Relaxed surfaces of NpPd2Si2 (I4/mmm)

Miller indices refer to the conventional cell with roughly a = 4.1 Å, c = 10.2 Å. A slab's termination, or an adsorbate's site, needn't be the most stable one. Unless it was free, the lattice is the bulk crystal's, which may come from another functional.

A (112) slab (8 Np, 16 Pd and 16 Si atoms, net moment 0.1 μB), relaxed in r2SCAN with the first 20 atoms held:
40
Lattice="0.1127 8.236 0 -8.2933 0 0 0 0 24.1475" pbc="T T F"
Si -1.725 1.769 6.497
Si -5.816 5.887 6.497
Np -7.152 3.058 7.023
Np -2.949 7.176 7.023
Pd -4.032 2.093 7.112
Pd -2.008 4.081 7.114
Pd -8.123 6.211 7.112
Pd -6.098 8.199 7.114
Si -0.291 0.342 7.602
Si -4.382 4.46 7.602
Si -4.861 0.767 8.93
Si -0.658 4.884 8.93
Pd -7.236 1.082 9.563
Np -2.052 2.108 9.593
Pd -5.157 3.147 9.557
Pd -3.033 5.2 9.563
Np -6.142 6.226 9.593
Pd -0.954 7.265 9.557
Si -7.534 3.464 10.124
Si -3.331 7.582 10.124
Si -3.78 3.867 11.52
Si -7.876 7.972 11.52
Np -0.96 5.215 12.046
Pd -2.071 0.08 12.084
Np -5.166 1.1 12.051
Pd 0.024 2.114 12.086
Pd -6.161 4.169 12.087
Pd -4.068 6.252 12.084
Si -2.355 2.456 12.715
Si -6.445 6.56 12.708
Si -2.729 6.998 14.045
Si -6.927 2.861 14.054
Pd -3.18 1.124 14.54
Pd -1.007 3.235 14.54
Pd -7.287 5.23 14.516
Pd -5.099 7.368 14.526
Np -0.07 0.146 14.616
Np -4.16 4.271 14.618
Si -1.301 5.547 15.126
Si -5.485 1.439 15.156
